Relaxed crystal structures

Mg4TeSe3 (P-43m), relaxed in r2SCAN+rVV10:
{"group": "P-43m", "cell": {"a": 6.055}, "sites": [["Mg", "4e", 0.2606, 0.2606, 0.2606], ["Se", "3c", 0, 0.5, 0.5], ["Te", "1a", 0, 0, 0]]}

ZnBe4Se5 (P21), relaxed in r2SCAN+rVV10:
{"group": "P2_1", "cell": {"a": 6.4, "b": 6.097, "c": 9.785, "beta": 109.12}, "sites": [["Zn", "2a", 0.7349, 0, 0.8001], ["Be", "2a", 0.9283, -0.002, 0.2061], ["Be", "2a", 0.1327, -0.0039, 0.5961], ["Be", "2a", 0.3358, -0.0016, -0.0012], ["Be", "2a", 0.5336, -0.0024, 0.3984], ["Se", "2a", 0.7388, 0.3976, 0.8021], ["Se", "2a", 0.9097, 0.3648, 0.2019], ["Se", "2a", 0.1361, 0.3669, 0.5974], ["Se", "2a", 0.3341, 0.3644, 0.9853], ["Se", "2a", 0.5488, 0.3644, 0.4143]]}

ZnSeO3 (Pnma), relaxed in r2SCAN+rVV10:
{"group": "Pnma", "cell": {"a": 5.901, "b": 7.609, "c": 5.021}, "sites": [["Zn", "4b", 0, 0, 0.5], ["Se", "4c", 0.0235, 0.25, 0.9833], ["O", "4c", 0.0736, 0.25, 0.3209], ["O", "8d", 0.1857, 0.077, 0.8659]]}

ZnTeO3 (Pnma), relaxed in r2SCAN+rVV10:
{"group": "Pnma", "cell": {"a": 5.981, "b": 7.525, "c": 5.338}, "sites": [["Zn", "4b", 0, 0, 0.5], ["Te", "4c", -0.0107, 0.25, 0.9884], ["O", "4c", 0.0538, 0.25, 0.3382], ["O", "8d", 0.1851, 0.0648, 0.8681]]}

ZnBe4Se5 (Cmc21), relaxed in r2SCAN+rVV10:
{"group": "Cmc2_1", "cell": {"a": 18.529, "b": 6.398, "c": 6.09}, "sites": [["Zn", "4a", 0, 0.8285, 0], ["Be", "8b", 0.2031, 0.8334, -0.0039], ["Be", "8b", 0.3958, 0.8373, -0.0012], ["Se", "4a", 0, 0.8065, 0.3958], ["Se", "8b", 0.1998, 0.8373, 0.3679], ["Se", "8b", 0.3916, 0.8399, 0.3654]]}

BeSe (P42/mnm), relaxed in r2SCAN+rVV10:
{"group": "P4_2/mnm", "cell": {"a": 6.246, "c": 3.659}, "sites": [["Be", "4f", 0.1689, 0.1689, 0], ["Se", "4g", 0.1914, 0.8086, 0]]}

ZnBe4Se5 (I-4), relaxed in r2SCAN+rVV10:
{"group": "I-4", "cell": {"a": 8.285, "c": 5.252}, "sites": [["Zn", "2a", 0, 0, 0], ["Be", "8g", 0.1962, 0.4007, 0.0013], ["Se", "2d", 0, 0.5, 0.75], ["Se", "8g", 0.1071, 0.2112, 0.2692]]}

ZnBe4Se5 (P21), relaxed in r2SCAN+rVV10:
{"group": "P2_1", "cell": {"a": 6.41, "b": 12.151, "c": 9.796, "beta": 109.07}, "sites": [["Zn", "2a", -0.0009, 0, -0.0004], ["Zn", "2a", 0.5325, 0.2492, 0.4], ["Be", "2a", 0.198, -0.0006, 0.4041], ["Be", "2a", 0.3981, 0.0017, 0.7979], ["Be", "2a", 0.6003, -0.0037, 0.2009], ["Be", "2a", 0.804, -0.0006, 0.5966], ["Be", "2a", 0.3388, 0.2489, -0.0029], ["Be", "2a", 0.1356, 0.2485, 0.6033], ["Be", "2a", 0.9288, 0.2487, 0.2009], ["Be", "2a", 0.7339, 0.2497, 0.8008], ["Se", "2a", 0.004, 0.1992, 0.0017], ["Se", "2a", 0.1774, 0.1826, 0.4004], ["Se", "2a", 0.403, 0.1863, 0.7995], ["Se", "2a", 0.6006, 0.1797, 0.1873], ["Se", "2a", 0.8171, 0.1827, 0.613], ["Se", "2a", 0.5283, 0.4482, 0.3985], ["Se", "2a", 0.3578, 0.4328, 0.0019], ["Se", "2a", 0.133, 0.4349, 0.6019], ["Se", "2a", 0.9297, 0.4329, 0.2143], ["Se", "2a", 0.7189, 0.4342, 0.7847]]}

ZnBe4Se5 (C2), relaxed in r2SCAN+rVV10:
{"group": "C2", "cell": {"a": 11.712, "b": 5.251, "c": 11.738, "beta": 89.88}, "sites": [["Zn", "4c", 0.6015, 0, 0.2006], ["Be", "2a", 0, 0.0004, 0], ["Be", "2b", 0, 0.505, 0.5], ["Be", "4c", 0.3004, -0.0002, 0.101], ["Be", "4c", 0.8997, 0.0007, 0.3031], ["Be", "4c", 0.2014, 0.0021, 0.4046], ["Se", "4c", 0.5495, 0.2679, 0.3586], ["Se", "4c", 0.6521, 0.2652, 0.041], ["Se", "4c", 0.759, 0.7321, 0.2559], ["Se", "4c", 0.4423, 0.7347, 0.1481], ["Se", "4c", 0.85, 0.2553, 0.4504]]}
